Relaxed structures from a DFT study of Ge on Co's site at the basal ⟨a⟩ edge dislocation in Co (P63/mmc)

They can include metastable forms and reference structures, such as a clean host or a free molecule. Learned potentials proposed many of the starting structures, and made any amorphous part.

The defect in the dipole's cell (Co743Ge, net moment 1231.8 μB), relaxed in RPBE with the first 504 atoms held:
744
Lattice="39.1538 0 0 0.0682 24.4975 2.1788 0 0 8.7151" pbc="T T T"
Co 9.427 5.296 0.511
Co 12.111 5.293 0.528
Co 4.012 5.225 0.642
Co 6.728 5.303 0.561
Co 14.832 5.261 0.603
Co 19.924 0.987 0.742
Co 1.569 1.085 0.725
Co 17.309 1.12 0.718
Co 4.181 1.202 0.7
Co 14.694 1.227 0.691
Co 6.795 1.272 0.68
Co 9.428 1.291 0.673
Co 12.07 1.279 0.676
Co 25.227 4.828 0.71
Co 27.77 4.785 0.712
Co 30.311 4.782 0.713
Co 32.853 4.818 0.712
Co 22.678 4.904 0.705
Co 35.397 4.888 0.71
Co 20.113 5.01 0.694
Co 37.952 4.985 0.704
Co 1.378 5.101 0.686
Co 17.511 5.135 0.667
Co 27.724 0.73 0.791
Co 25.126 0.775 0.777
Co 22.529 0.862 0.76
Co 5.88 9.446 0.857
Co 10.704 9.447 0.927
Co 8.297 9.457 0.914
Co 13.114 9.45 0.887
Co 8.098 3.301 1.234
Co 10.758 3.294 1.22
Co 2.815 3.167 1.345
Co 16.056 3.208 1.316
Co 5.452 3.277 1.287
Co 13.414 3.287 1.257
Co 29.032 2.748 1.447
Co 23.881 2.838 1.432
Co 26.457 2.773 1.443
Co 31.605 2.765 1.446
Co 34.178 2.823 1.438
Co 21.295 2.939 1.408
Co 36.756 2.914 1.421
Co 0.197 3.033 1.391
Co 18.688 3.068 1.37
Co 26.546 6.84 1.409
Co 29.05 6.818 1.407
Co 31.555 6.834 1.409
Co 24.046 6.899 1.417
Co 34.058 6.886 1.416
Co 21.556 6.989 1.432
Co 36.555 6.968 1.428
Co 39.034 7.077 1.449
Co 24.162 10.996 1.392
Co 21.711 11.099 1.433
Co 21.816 15.221 1.413
Co 19.091 7.109 1.463
Co 2.326 7.209 1.496
Co 16.668 7.256 1.538
Co 19.27 11.233 1.478
Co 16.831 11.371 1.524
Co 19.377 15.364 1.459
Co 16.923 15.485 1.489
Co 7.018 15.61 1.521
Co 9.498 15.634 1.53
Co 11.977 15.621 1.527
Co 14.454 15.571 1.511
Co 4.726 7.351 1.606
Co 4.603 11.448 1.552
Co 7.053 11.51 1.598
Co 9.497 11.519 1.625
Co 11.937 11.513 1.614
Co 14.385 11.471 1.573
Co 7.105 7.394 1.748
Co 14.284 7.38 1.679
Co 9.499 7.357 1.81
Co 11.901 7.366 1.789
Co 8.084 5.301 2.708
Co 10.768 5.293 2.689
Co 13.466 5.29 2.739
Co 2.685 5.163 2.847
Co 16.184 5.202 2.819
Co 5.364 5.279 2.782
Co 24.104 8.946 2.848
Co 26.58 8.887 2.831
Co 24.179 13.047 2.793
Co 21.736 13.16 2.842
Co 21.909 17.282 2.842
Co 23.828 0.813 2.948
Co 21.228 0.921 2.93
Co 0.264 1.021 2.915
Co 2.875 1.147 2.892
Co 18.617 1.054 2.909
Co 5.487 1.244 2.867
Co 16.001 1.18 2.883
Co 8.109 1.286 2.854
Co 10.75 1.288 2.852
Co 13.384 1.26 2.861
Co 26.499 4.802 2.89
Co 29.041 4.779 2.891
Co 31.582 4.795 2.891
Co 34.124 4.849 2.89
Co 23.953 4.862 2.887
Co 36.673 4.933 2.886
Co 0.084 5.042 2.875
Co 21.398 4.954 2.88
Co 18.818 5.07 2.862
Co 21.639 9.041 2.872
Co 19.189 9.169 2.905
Co 2.234 9.27 2.934
Co 19.297 13.301 2.887
Co 16.854 13.429 2.932
Co 19.474 17.422 2.902
Co 17 17.535 2.927
Co 14.507 17.618 2.94
Co 6.996 17.656 2.944
Co 9.501 17.681 2.947
Co 12.005 17.668 2.946
Co 17.234 21.588 2.938
Co 4.356 21.657 2.92
Co 6.929 21.723 2.91
Co 12.077 21.736 2.91
Co 14.652 21.68 2.919
Co 9.502 21.751 2.907
Co 26.424 0.747 2.964
Co 16.754 9.315 2.956
Co 4.665 9.403 2.997
Co 14.325 9.43 3.032
Co 4.591 13.5 2.958
Co 14.402 13.522 2.971
Co 7.047 13.562 2.987
Co 9.499 13.581 2.998
Co 11.949 13.57 2.994
Co 22.46 21.324 3.022
Co 19.834 21.465 2.972
Co 9.501 9.449 3.107
Co 7.091 9.462 3.068
Co 11.908 9.45 3.091
Co 6.774 3.299 3.437
Co 9.428 3.297 3.399
Co 12.088 3.293 3.412
Co 1.503 3.099 3.549
Co 17.375 3.14 3.523
Co 4.133 3.23 3.496
Co 14.736 3.26 3.465
Co 25.169 2.801 3.617
Co 27.744 2.755 3.625
Co 30.319 2.752 3.626
Co 32.892 2.789 3.622
Co 22.59 2.884 3.6
Co 35.466 2.864 3.609
Co 19.995 3.001 3.57
Co 38.051 2.971 3.586
Co 27.798 6.824 3.586
Co 30.302 6.821 3.586
Co 22.799 6.94 3.602
Co 25.295 6.865 3.591
Co 32.807 6.855 3.591
Co 35.308 6.923 3.6
Co 20.319 7.046 3.622
Co 37.798 7.02 3.615
Co 1.109 7.141 3.646
Co 22.936 11.042 3.591
Co 25.389 10.961 3.555
Co 20.49 11.164 3.634
Co 23.031 15.149 3.56
Co 20.598 15.294 3.617
Co 15.861 19.616 3.647
Co 5.689 19.667 3.643
Co 8.231 19.712 3.642
Co 10.772 19.718 3.642
Co 13.314 19.685 3.644
Co 21.213 23.411 3.63
Co 18.601 23.545 3.607
Co 3.012 23.633 3.595
Co 5.606 23.722 3.579
Co 13.402 23.739 3.573
Co 15.998 23.662 3.589
Co 8.2 23.768 3.565
Co 10.802 23.773 3.561
Co 17.873 7.18 3.671
Co 3.531 7.281 3.721
Co 18.051 11.304 3.68
Co 3.38 11.396 3.708
Co 15.61 11.429 3.727
Co 18.152 15.428 3.654
Co 15.69 15.533 3.68
Co 5.779 15.585 3.692
Co 8.258 15.627 3.706
Co 10.738 15.632 3.709
Co 13.216 15.601 3.699
Co 23.664 19.266 3.73
Co 21.01 19.397 3.677
Co 18.421 19.517 3.656
Co 23.829 23.294 3.657
Co 15.473 7.331 3.782
Co 5.828 11.487 3.755
Co 8.277 11.519 3.794
Co 10.717 11.517 3.803
Co 13.16 11.499 3.775
Co 5.916 7.396 3.861
Co 13.095 7.382 3.925
Co 8.299 7.373 3.97
Co 10.701 7.354 3.988
Co 6.728 5.302 4.919
Co 9.427 5.296 4.868
Co 12.111 5.294 4.886
Co 14.694 1.227 5.049
Co 6.795 1.272 5.037
Co 9.428 1.291 5.031
Co 12.07 1.279 5.034
Co 1.378 5.101 5.043
Co 17.511 5.135 5.024
Co 4.011 5.226 4.999
Co 14.831 5.261 4.96
Co 25.342 8.911 5.017
Co 27.82 8.871 5.004
Co 22.87 8.989 5.038
Co 22.956 13.097 4.997
Co 20.517 13.23 5.044
Co 23.109 17.205 4.966
Co 27.724 0.73 5.149
Co 25.126 0.775 5.135
Co 22.529 0.862 5.118
Co 19.924 0.987 5.099
Co 1.569 1.085 5.083
Co 17.309 1.12 5.075
Co 4.181 1.202 5.058
Co 25.227 4.828 5.067
Co 27.77 4.785 5.07
Co 30.311 4.782 5.07
Co 32.853 4.818 5.07
Co 22.678 4.904 5.063
Co 35.397 4.888 5.068
Co 20.113 5.01 5.052
Co 37.952 4.985 5.061
Co 20.412 9.102 5.065
Co 1.014 9.201 5.09
Co 17.97 9.241 5.106
Co 3.45 9.34 5.14
Co 18.077 13.368 5.088
Co 15.628 13.481 5.131
Co 20.697 17.355 5.057
Co 18.241 17.482 5.096
Co 5.744 17.63 5.119
Co 13.257 17.647 5.123
Co 15.755 17.58 5.113
Co 8.248 17.673 5.125
Co 10.753 17.679 5.126
Co 18.531 21.53 5.132
Co 15.941 21.639 5.106
Co 5.642 21.695 5.093
Co 8.215 21.742 5.087
Co 10.789 21.749 5.087
Co 13.364 21.713 5.092
Co 5.88 9.446 5.214
Co 15.539 9.382 5.171
Co 13.114 9.45 5.245
Co 5.819 13.536 5.153
Co 8.274 13.576 5.174
Co 10.724 13.579 5.176
Co 13.175 13.552 5.164
Co 23.78 21.263 5.231
Co 21.144 21.395 5.174
Co 10.704 9.447 5.285
Co 8.297 9.457 5.272
Co 5.452 3.278 5.645
Co 8.099 3.301 5.591
Co 10.759 3.294 5.577
Co 13.414 3.287 5.615
Co 0.197 3.033 5.748
Co 18.688 3.068 5.727
Co 2.815 3.167 5.703
Co 16.056 3.208 5.674
Co 24.162 10.996 5.749
Co 6.902 23.75 5.75
Co 9.5 23.775 5.739
Co 12.103 23.761 5.744
Co 29.031 2.748 5.805
Co 23.881 2.838 5.789
Co 26.457 2.773 5.801
Co 31.605 2.765 5.803
Co 34.178 2.823 5.795
Co 21.295 2.939 5.766
Co 36.756 2.914 5.778
Co 26.546 6.84 5.767
Co 29.05 6.818 5.765
Co 31.555 6.834 5.767
Co 24.046 6.899 5.774
Co 34.058 6.886 5.774
Co 21.556 6.989 5.789
Co 36.555 6.968 5.786
Co 19.091 7.109 5.82
Co 39.034 7.077 5.806
Co 21.711 11.099 5.791
Co 19.27 11.233 5.835
Co 21.816 15.221 5.771
Co 19.377 15.364 5.816
Co 16.923 15.485 5.847
Co 19.71 19.459 5.843
Co 17.138 19.57 5.829
Co 6.96 19.694 5.821
Co 9.501 19.72 5.82
Co 12.043 19.706 5.822
Co 14.587 19.655 5.824
Co 22.522 23.348 5.822
Co 25.137 23.254 5.847
Co 19.906 23.478 5.797
Co 17.298 23.608 5.777
Co 4.309 23.683 5.766
Co 14.7 23.706 5.76
Co 2.326 7.209 5.854
Co 16.668 7.256 5.895
Co 4.603 11.448 5.91
Co 16.831 11.371 5.882
Co 14.385 11.471 5.93
Co 7.018 15.61 5.879
Co 9.498 15.634 5.888
Co 11.977 15.621 5.884
Co 14.454 15.571 5.869
Co 22.325 19.331 5.877
Co 4.726 7.352 5.964
Co 14.284 7.38 6.036
Co 7.053 11.51 5.956
Co 9.497 11.519 5.982
Co 11.937 11.513 5.972
Co 7.105 7.393 6.106
Co 11.901 7.366 6.147
Co 9.498 7.357 6.167
Co 10.768 5.293 7.047
Co 5.364 5.28 7.14
Co 8.084 5.301 7.065
Co 13.467 5.29 7.097
Co 2.875 1.147 7.249
Co 5.487 1.244 7.225
Co 16.001 1.18 7.24
Co 8.109 1.286 7.211
Co 10.75 1.288 7.21
Co 13.385 1.26 7.218
Co 26.499 4.802 7.247
Co 29.041 4.779 7.249
Co 31.582 4.795 7.249
Co 34.124 4.849 7.248
Co 23.953 4.862 7.244
Co 36.673 4.933 7.244
Co 0.084 5.042 7.233
Co 21.398 4.954 7.237
Co 18.818 5.07 7.22
Co 2.685 5.163 7.205
Co 16.184 5.202 7.176
Co 24.104 8.946 7.205
Co 26.58 8.887 7.188
Co 21.639 9.041 7.229
Co 24.179 13.047 7.151
Co 21.736 13.16 7.199
Co 19.297 13.3 7.245
Co 21.909 17.282 7.2
Co 26.424 0.747 7.322
Co 23.828 0.813 7.305
Co 21.228 0.921 7.288
Co 0.264 1.021 7.273
Co 18.617 1.054 7.266
Co 19.189 9.169 7.262
Co 2.234 9.27 7.291
Co 16.754 9.314 7.314
Co 16.854 13.429 7.289
Co 4.591 13.5 7.315
Co 14.402 13.522 7.328
Co 7.047 13.562 7.345
Co 19.474 17.422 7.259
Co 17.001 17.535 7.285
Co 14.507 17.618 7.297
Co 6.996 17.656 7.302
Co 9.501 17.681 7.305
Co 12.005 17.668 7.304
Co 19.834 21.465 7.33
Co 17.234 21.588 7.296
Co 4.356 21.658 7.278
Co 6.929 21.723 7.268
Co 12.077 21.736 7.267
Co 14.652 21.68 7.276
Co 9.502 21.751 7.265
Co 4.665 9.403 7.354
Co 14.325 9.43 7.389
Co 7.091 9.461 7.426
Co 11.908 9.45 7.449
Co 9.499 13.581 7.356
Co 11.949 13.57 7.351
Co 22.461 21.324 7.38
Co 9.501 9.449 7.464
Co 6.773 3.299 7.794
Co 9.428 3.296 7.756
Co 12.088 3.293 7.769
Co 14.736 3.26 7.823
Co 19.995 3.001 7.927
Co 38.051 2.971 7.944
Co 1.503 3.099 7.906
Co 17.375 3.14 7.881
Co 4.133 3.23 7.853
Co 27.798 6.824 7.944
Co 30.302 6.821 7.944
Co 25.295 6.865 7.948
Co 32.807 6.855 7.948
Co 22.936 11.042 7.948
Co 25.389 10.961 7.912
Co 23.031 15.149 7.917
Co 5.605 23.722 7.937
Co 13.402 23.739 7.93
Co 15.998 23.662 7.947
Co 8.2 23.768 7.922
Co 10.802 23.773 7.919
Co 25.169 2.801 7.975
Co 27.744 2.755 7.982
Co 30.319 2.752 7.983
Co 32.892 2.789 7.979
Co 22.59 2.884 7.958
Co 35.466 2.864 7.967
Co 22.799 6.94 7.959
Co 35.308 6.923 7.958
Co 20.319 7.046 7.98
Co 37.798 7.02 7.973
Co 1.109 7.141 8.003
Co 17.873 7.18 8.028
Co 20.49 11.164 7.992
Co 18.051 11.304 8.037
Co 20.598 15.294 7.975
Co 18.152 15.428 8.011
Co 15.69 15.532 8.037
Co 5.779 15.585 8.049
Co 21.01 19.397 8.035
Co 18.421 19.517 8.013
Co 15.861 19.616 8.005
Co 5.689 19.667 8
Co 8.231 19.712 7.999
Co 10.772 19.718 8
Co 13.314 19.685 8.001
Co 23.829 23.294 8.014
Co 21.214 23.411 7.987
Co 18.601 23.545 7.965
Co 3.012 23.633 7.953
Co 3.531 7.281 8.078
Co 15.473 7.33 8.139
Co 3.38 11.396 8.066
Co 15.61 11.429 8.085
Co 5.828 11.487 8.112
Co 13.16 11.5 8.132
Co 8.258 15.627 8.063
Co 10.738 15.632 8.067
Co 13.216 15.601 8.056
Co 23.664 19.265 8.088
Co 5.916 7.397 8.218
Co 8.276 11.519 8.152
Co 10.717 11.517 8.16
Co 8.298 7.372 8.327
Co 10.701 7.354 8.346
Co 13.095 7.382 8.282
Co 23.109 17.205 9.323
Co 25.342 8.911 9.374
Co 27.82 8.871 9.362
Co 22.87 8.989 9.395
Co 20.412 9.102 9.423
Co 1.014 9.201 9.448
Co 22.956 13.097 9.354
Co 20.517 13.23 9.401
Co 18.077 13.368 9.446
Co 20.697 17.355 9.415
Co 5.642 21.695 9.45
Co 8.215 21.742 9.444
Co 10.789 21.749 9.444
Co 13.364 21.713 9.449
Co 17.97 9.241 9.464
Co 3.45 9.34 9.498
Co 15.539 9.382 9.529
Co 5.819 13.536 9.511
Co 15.628 13.481 9.489
Co 8.274 13.576 9.531
Co 10.724 13.579 9.534
Co 13.175 13.551 9.521
Co 18.241 17.482 9.453
Co 5.744 17.63 9.477
Co 13.257 17.647 9.48
Co 15.755 17.58 9.471
Co 8.248 17.673 9.482
Co 10.753 17.679 9.484
Co 21.144 21.395 9.532
Co 18.531 21.53 9.49
Co 15.941 21.639 9.463
Co 23.78 21.263 9.588
Co 17.298 23.608 10.134
Co 4.309 23.683 10.124
Co 6.902 23.75 10.108
Co 14.7 23.706 10.117
Co 9.5 23.776 10.097
Co 12.103 23.761 10.102
Co 22.325 19.33 10.234
Co 19.71 19.459 10.2
Co 17.138 19.57 10.187
Co 6.96 19.694 10.178
Co 9.501 19.72 10.178
Co 12.043 19.706 10.179
Co 14.587 19.655 10.181
Co 22.522 23.348 10.18
Co 25.137 23.254 10.204
Co 19.906 23.478 10.154
Co 38.115 0.957 0.746
Co 30.326 0.727 0.792
Co 32.923 0.763 0.78
Co 35.515 0.841 0.763
Co 24.245 15.089 1.342
Co 26.615 10.937 1.365
Co 29.065 10.918 1.357
Co 31.517 10.926 1.363
Co 33.972 10.972 1.386
Co 36.427 11.068 1.427
Co 36.337 15.192 1.408
Co 38.873 11.198 1.467
Co 2.16 11.333 1.508
Co 38.775 15.331 1.454
Co 2.074 15.455 1.482
Co 4.542 15.549 1.504
Co 29.081 17.146 2.541
Co 26.676 17.124 2.585
Co 31.45 17.122 2.583
Co 26.628 12.991 2.748
Co 29.07 12.982 2.729
Co 31.51 12.981 2.748
Co 24.299 17.137 2.714
Ge 33.859 17.114 2.709
Co 29.059 8.865 2.824
Co 31.538 8.879 2.83
Co 34.017 8.929 2.846
Co 33.965 13.012 2.789
Co 36.414 13.127 2.836
Co 36.262 17.255 2.84
Co 36.814 0.896 2.934
Co 36.489 9.017 2.867
Co 38.946 9.134 2.894
Co 38.851 13.267 2.88
Co 2.14 13.396 2.918
Co 38.676 17.391 2.9
Co 2.002 17.507 2.922
Co 4.494 17.596 2.935
Co 1.775 21.558 2.94
Co 29.025 0.725 2.973
Co 31.626 0.74 2.966
Co 34.219 0.797 2.95
Co 35.703 21.302 3.025
Co 38.329 21.435 2.973
Co 25.1 21.222 3.081
Co 27.749 21.207 3.127
Co 30.409 21.205 3.128
Co 33.06 21.211 3.088
Co 27.87 15.05 3.433
Co 30.278 15.052 3.432
Co 27.841 10.924 3.537
Co 30.29 10.92 3.537
Co 32.691 15.003 3.485
Co 25.458 15.054 3.483
Co 32.743 10.945 3.552
Co 35.202 11.014 3.587
Co 37.653 11.132 3.627
Co 35.134 15.075 3.567
Co 37.558 15.264 3.614
Co 0.847 15.397 3.647
Co 3.144 19.59 3.646
Co 36.956 23.384 3.635
Co 0.411 23.512 3.613
Co 0.94 11.266 3.665
Co 3.307 15.506 3.672
Co 34.491 19.267 3.739
Co 37.151 19.37 3.677
Co 0.585 19.487 3.654
Co 26.447 23.229 3.676
Co 29.085 23.211 3.681
Co 31.722 23.222 3.677
Co 34.342 23.275 3.66
Co 26.386 19.205 3.811
Co 29.069 19.208 3.844
Co 31.739 19.209 3.824
Co 27.874 17.139 4.73
Co 30.275 17.14 4.73
Co 25.488 17.112 4.819
Co 32.659 17.101 4.84
Co 25.404 13.011 4.948
Co 27.85 12.983 4.913
Co 30.289 12.981 4.913
Co 32.735 12.997 4.948
Co 30.298 8.868 5.004
Co 32.778 8.9 5.016
Co 35.255 8.969 5.036
Co 35.191 13.071 4.995
Co 37.632 13.198 5.037
Co 35.065 17.183 4.992
Co 30.326 0.727 5.15
Co 32.923 0.762 5.137
Co 35.516 0.841 5.121
Co 38.115 0.957 5.104
Co 37.719 9.072 5.058
Co 0.918 13.333 5.078
Co 3.365 13.452 5.117
Co 37.469 17.326 5.058
Co 0.763 17.452 5.091
Co 3.247 17.555 5.108
Co 0.479 21.499 5.133
Co 3.067 21.612 5.107
Co 34.388 21.24 5.234
Co 37.022 21.368 5.175
Co 26.423 21.207 5.287
Co 29.081 21.205 5.312
Co 31.739 21.203 5.293
Co 26.667 15.046 5.632
Co 31.482 15.041 5.631
Co 29.074 15.053 5.604
Co 26.615 10.937 5.722
Co 29.065 10.919 5.714
Co 31.515 10.928 5.72
Co 33.972 10.975 5.745
Co 24.245 15.089 5.7
Co 33.909 15.061 5.701
Co 36.428 11.07 5.785
Co 38.874 11.199 5.825
Co 36.343 15.193 5.77
Co 38.778 15.331 5.812
Co 2.076 15.455 5.84
Co 38.452 19.43 5.842
Co 1.868 19.541 5.827
Co 4.417 19.632 5.823
Co 33.037 23.24 5.848
Co 35.649 23.324 5.825
Co 38.262 23.448 5.802
Co 1.713 23.575 5.782
Co 2.16 11.333 5.865
Co 4.542 15.549 5.861
Co 35.843 19.308 5.882
Co 27.764 23.214 5.858
Co 30.406 23.212 5.859
Co 25.024 19.218 5.951
Co 27.735 19.205 6.015
Co 30.41 19.204 6.02
Co 33.128 19.209 5.954
Co 26.678 17.123 6.941
Co 29.077 17.145 6.901
Co 31.479 17.12 6.936
Co 26.628 12.99 7.106
Co 29.07 12.981 7.087
Co 31.511 12.98 7.104
Co 33.963 13.024 7.148
Co 24.3 17.137 7.072
Co 33.855 17.114 7.064
Co 29.058 8.865 7.181
Co 31.538 8.879 7.188
Co 34.017 8.93 7.204
Co 36.489 9.017 7.225
Co 36.41 13.13 7.194
Co 38.849 13.266 7.237
Co 36.243 17.253 7.2
Co 29.025 0.725 7.33
Co 31.626 0.74 7.323
Co 34.219 0.796 7.308
Co 36.815 0.896 7.291
Co 38.946 9.134 7.251
Co 2.139 13.396 7.276
Co 38.681 17.391 7.257
Co 2.001 17.506 7.281
Co 4.494 17.596 7.293
Co 38.33 21.435 7.331
Co 1.775 21.558 7.297
Co 25.1 21.222 7.438
Co 33.062 21.211 7.442
Co 35.705 21.303 7.382
Co 27.75 21.206 7.485
Co 30.408 21.206 7.488
Co 30.277 15.046 7.79
Co 32.69 15.04 7.834
Co 25.458 15.054 7.841
Co 27.871 15.05 7.79
Co 27.841 10.924 7.895
Co 30.29 10.919 7.894
Co 32.743 10.946 7.908
Co 35.2 11.018 7.941
Co 35.121 15.124 7.91
Co 37.651 11.132 7.983
Co 0.94 11.266 8.023
Co 37.554 15.263 7.97
Co 0.846 15.396 8.006
Co 3.306 15.506 8.03
Co 37.152 19.369 8.032
Co 0.586 19.487 8.012
Co 3.144 19.59 8.003
Co 26.447 23.228 8.033
Co 29.084 23.211 8.039
Co 31.725 23.221 8.034
Co 34.343 23.276 8.017
Co 36.956 23.385 7.992
Co 0.411 23.512 7.971
Co 34.492 19.249 8.082
Co 26.385 19.205 8.167
Co 29.071 19.206 8.206
Co 31.748 19.206 8.162
Co 27.87 17.139 9.09
Co 30.267 17.137 9.087
Co 32.646 17.11 9.139
Co 25.487 17.112 9.176
Co 25.404 13.011 9.306
Co 27.849 12.983 9.271
Co 30.29 12.978 9.271
Co 32.736 12.998 9.302
Co 35.19 13.07 9.347
Co 35.047 17.185 9.3
Co 30.298 8.867 9.361
Co 32.777 8.899 9.373
Co 35.255 8.969 9.392
Co 37.72 9.072 9.416
Co 37.629 13.198 9.395
Co 0.917 13.333 9.435
Co 37.457 17.325 9.413
Co 3.364 13.452 9.475
Co 0.76 17.452 9.45
Co 3.245 17.554 9.466
Co 37.021 21.369 9.533
Co 0.478 21.499 9.491
Co 3.067 21.612 9.465
Co 26.423 21.206 9.644
Co 31.742 21.2 9.645
Co 34.382 21.245 9.589
Co 29.08 21.206 9.672
Co 26.666 15.047 9.99
Co 31.481 15.037 9.983
Co 33.902 15.022 10.039
Co 29.073 15.051 9.962
Co 1.713 23.575 10.14
Co 35.85 19.315 10.225
Co 38.453 19.43 10.2
Co 1.867 19.541 10.185
Co 4.417 19.632 10.18
Co 27.764 23.214 10.216
Co 30.407 23.212 10.216
Co 33.036 23.241 10.207
Co 35.649 23.324 10.183
Co 38.262 23.448 10.16
Co 25.025 19.218 10.309
Co 33.108 19.229 10.306
Co 27.732 19.206 10.373
Co 30.42 19.204 10.372
